Relaxed crystal structures

BaCu5Sb3 (Cmcm), relaxed in r2SCAN:
{"group": "Cmcm", "cell": {"a": 4.24, "b": 13.099, "c": 13.158}, "sites": [["Ba", "4c", 0, 0.1764, 0.25], ["Cu", "4a", 0, 0, 0], ["Cu", "8f", 0, 0.8257, 0.0696], ["Cu", "8f", 0, 0.4533, 0.1452], ["Sb", "8f", 0, 0.6278, 0.0426], ["Sb", "4c", 0, 0.899, 0.25]]}

BaPt5Sb3 (Cmcm), relaxed in r2SCAN:
{"group": "Cmcm", "cell": {"a": 4.202, "b": 13.668, "c": 13.696}, "sites": [["Ba", "4c", 0, 0.1742, 0.25], ["Pt", "4a", 0, 0, 0], ["Pt", "8f", 0, 0.811, 0.0835], ["Pt", "8f", 0, 0.4767, 0.1476], ["Sb", "8f", 0, 0.6298, 0.0289], ["Sb", "4c", 0, 0.9054, 0.25]]}

BaPd5Sb3 (Cmcm), no spin, relaxed in r2SCAN:
{"group": "Cmcm", "cell": {"a": 4.227, "b": 13.819, "c": 13.384}, "sites": [["Ba", "4c", 0, 0.1672, 0.25], ["Pd", "4a", 0, 0, 0], ["Pd", "8f", 0, 0.8074, 0.0687], ["Pd", "8f", 0, 0.4556, 0.1455], ["Sb", "8f", 0, 0.6219, 0.0384], ["Sb", "4c", 0, 0.8904, 0.25]]}

Ba2Mg14Cd3 (R-3m), relaxed in r2SCAN:
{"group": "R-3m", "cell": {"a": 10.494, "c": 15.303}, "sites": [["Ba", "6c", 0, 0, 0.3393], ["Mg", "6c", 0, 0, 0.0981], ["Cd", "9d", 0.5, 0, 0.5], ["Mg", "18f", 0.2925, 0, 0], ["Mg", "18h", 0.5021, 0.4979, 0.1531]]}

BaCo5Sb3 (Cmcm), relaxed in r2SCAN:
{"group": "Cmcm", "cell": {"a": 4.274, "b": 12.916, "c": 12.231}, "sites": [["Ba", "4c", 0, 0.1856, 0.25], ["Co", "4a", 0, 0, 0], ["Co", "8f", 0, 0.8248, 0.0593], ["Co", "8f", 0, 0.4596, 0.1506], ["Sb", "8f", 0, 0.6301, 0.0392], ["Sb", "4c", 0, 0.9031, 0.25]]}

BaCo5Sb3 (Cmcm), no spin, relaxed in r2SCAN:
{"group": "Cmcm", "cell": {"a": 4.007, "b": 12.7, "c": 12.559}, "sites": [["Ba", "4c", 0, 0.1809, 0.25], ["Co", "4a", 0, 0, 0], ["Co", "8f", 0, 0.8161, 0.0656], ["Co", "8f", 0, 0.4492, 0.1389], ["Sb", "8f", 0, 0.6232, 0.0416], ["Sb", "4c", 0, 0.9072, 0.25]]}

BaRh2Sb2 (P4/nmm), no spin, relaxed in r2SCAN:
{"group": "P4/nmm", "origin": 2, "cell": {"a": 4.684, "c": 10.586}, "sites": [["Ba", "2c", 0.25, 0.25, 0.7501], ["Rh", "2a", 0.75, 0.25, 0], ["Sb", "2b", 0.75, 0.25, 0.5], ["Sb", "2c", 0.25, 0.25, 0.1223], ["Rh", "2c", 0.25, 0.25, 0.3804]]}

BaNi2Sb4 (I4/mmm), relaxed in r2SCAN:
{"group": "I4/mmm", "cell": {"a": 7.859, "c": 6.279}, "sites": [["Ba", "2a", 0, 0, 0], ["Ni", "4d", 0, 0.5, 0.25], ["Sb", "8j", 0.2397, 0.5, 0]]}

BaNi6Sb2 (Cmcm), relaxed in r2SCAN:
{"group": "Cmcm", "cell": {"a": 3.982, "b": 12.292, "c": 12.614}, "sites": [["Ba", "4c", 0, 0.1872, 0.25], ["Ni", "4a", 0, 0, 0], ["Ni", "8f", 0, 0.8291, 0.0878], ["Ni", "8f", 0, 0.4532, 0.1496], ["Sb", "8f", 0, 0.6313, 0.0351], ["Ni", "4c", 0, 0.9183, 0.25]]}
